Relaxed structures: BaTiO3/BaSnO3 on PrScO3(001)

Each layer is strained to the substrate's lattice, and an alloy is one ordered cell. In a superlattice, the layers' middles were held while the interfaces relaxed.

Bulk BaSnO3, strained in its (001) plane, started from a⁻a⁻c⁺ tilts (BaSnO3), relaxed in r2SCAN:
{"group": "P4/mbm", "cell": {"a": 5.708, "c": 4.195}, "sites": [["Ba", "2c", 0, 0.5, 0.5], ["O", "2b", 0, 0, 0.5], ["O", "4g", 0.2495, 0.2505, 0], ["Sn", "2a", 0, 0, 0]]}

A superlattice of the two layers (24 Ba, 72 O, 11 Sn and 13 Ti atoms), relaxed in r2SCAN:
120
Lattice="5.708 0 0 0 5.708 0 0 -0.0013 48.8709" pbc="T T T"
O 1.462 1.467 0.071
O 4.239 1.46 0.071
Ti 2.855 2.851 0.096
O 1.47 4.244 0.072
O 4.247 4.236 0.072
Sn 0.001 5.705 0.056
Ba 0.001 2.852 2.101
O 2.854 2.851 2.076
O 0 5.706 2.123
Ba 2.855 5.705 2.101
O 1.472 1.383 4.202
O 4.325 1.471 4.201
Sn 2.854 2.853 4.199
O 1.385 4.236 4.201
O 4.237 4.323 4.2
Sn 0 5.707 4.213
Ba 0 2.853 6.3
O 2.855 2.853 6.3
O 0 5.707 6.302
Ba 2.855 5.707 6.3
Sn 0 0 8.4
O 4.205 1.35 8.401
O 1.351 1.503 8.399
Sn 2.854 2.854 8.4
O 4.357 4.204 8.401
O 1.503 4.357 8.399
O 0.001 -0.001 10.5
Ba 2.854 -0.001 10.5
Ba 0 2.853 10.5
O 2.853 2.853 10.5
Sn 0 -0.001 12.6
O 1.503 1.35 12.601
O 4.357 1.503 12.599
Sn 2.854 2.853 12.6
O 1.351 4.204 12.601
O 4.205 4.357 12.599
Ba 2.854 -0.001 14.7
O 5.707 -0.001 14.7
Ba 0 2.853 14.7
O 2.855 2.853 14.7
Sn 0 -0.001 16.801
O 4.206 1.351 16.801
O 1.352 1.501 16.8
Sn 2.854 2.853 16.801
O 4.356 4.205 16.801
O 1.502 4.355 16.8
Ba 0 2.853 18.906
O 2.854 2.853 18.9
O 0 5.707 18.9
Ba 2.854 5.707 18.906
O 1.46 1.393 21
O 4.314 1.458 21
Sn 2.854 2.853 21
O 1.394 4.247 21
O 4.248 4.312 21
Sn 0 5.707 21
O 0 -0.001 23.113
Ba 0 2.853 23.104
O 2.854 2.853 23.113
Ba 2.854 5.707 23.104
Ti 0 -0.001 25.077
O 1.426 1.427 25.079
O 4.28 1.424 25.079
Ti 2.854 2.853 25.077
O 1.429 4.281 25.079
O 4.283 4.278 25.079
O 0 -0.001 27.062
Ba 2.854 -0.001 27.066
Ba 0 2.853 27.066
O 2.854 2.853 27.062
Ti 0 -0.001 29.046
O 1.427 1.426 29.045
O 4.281 1.426 29.045
Ti 2.854 2.853 29.046
O 1.427 4.28 29.045
O 4.281 4.28 29.045
O 0 -0.001 31.028
Ba 2.854 -0.001 31.03
Ba 0 2.853 31.03
O 2.854 2.853 31.027
Ti 0 -0.001 33.012
O 1.427 1.426 33.012
O 4.281 1.426 33.012
Ti 2.854 2.853 33.012
O 1.427 4.28 33.012
O 4.281 4.28 33.012
O 0 -0.001 34.994
Ba 2.854 -0.001 34.994
Ba 0 2.853 34.994
O 2.854 2.853 34.994
Ti 0 -0.001 36.977
O 1.427 1.426 36.977
O 4.281 1.426 36.977
Ti 2.854 2.853 36.977
O 1.427 4.28 36.977
O 4.281 4.28 36.977
O 0 -0.001 38.959
Ba 2.854 -0.001 38.959
Ba 0 2.853 38.959
O 2.854 2.853 38.959
Ti 0 -0.001 40.92
O 1.421 1.419 40.942
O 4.288 1.419 40.943
O 1.422 4.285 40.943
O 4.287 4.285 40.943
Ti 2.854 2.853 40.967
Ba 0.001 2.852 42.923
O 2.855 2.852 42.899
O 0.001 5.705 42.949
Ba 2.855 5.706 42.923
O 1.432 1.427 44.911
O 4.278 1.428 44.911
O 1.43 4.275 44.912
O 4.279 4.275 44.912
Ti 0.001 5.704 44.879
Ti 2.855 2.849 44.956
Ba 0.001 2.851 46.884
O 2.855 2.851 46.89
O 0.001 5.705 46.869
Ba 2.855 5.704 46.884
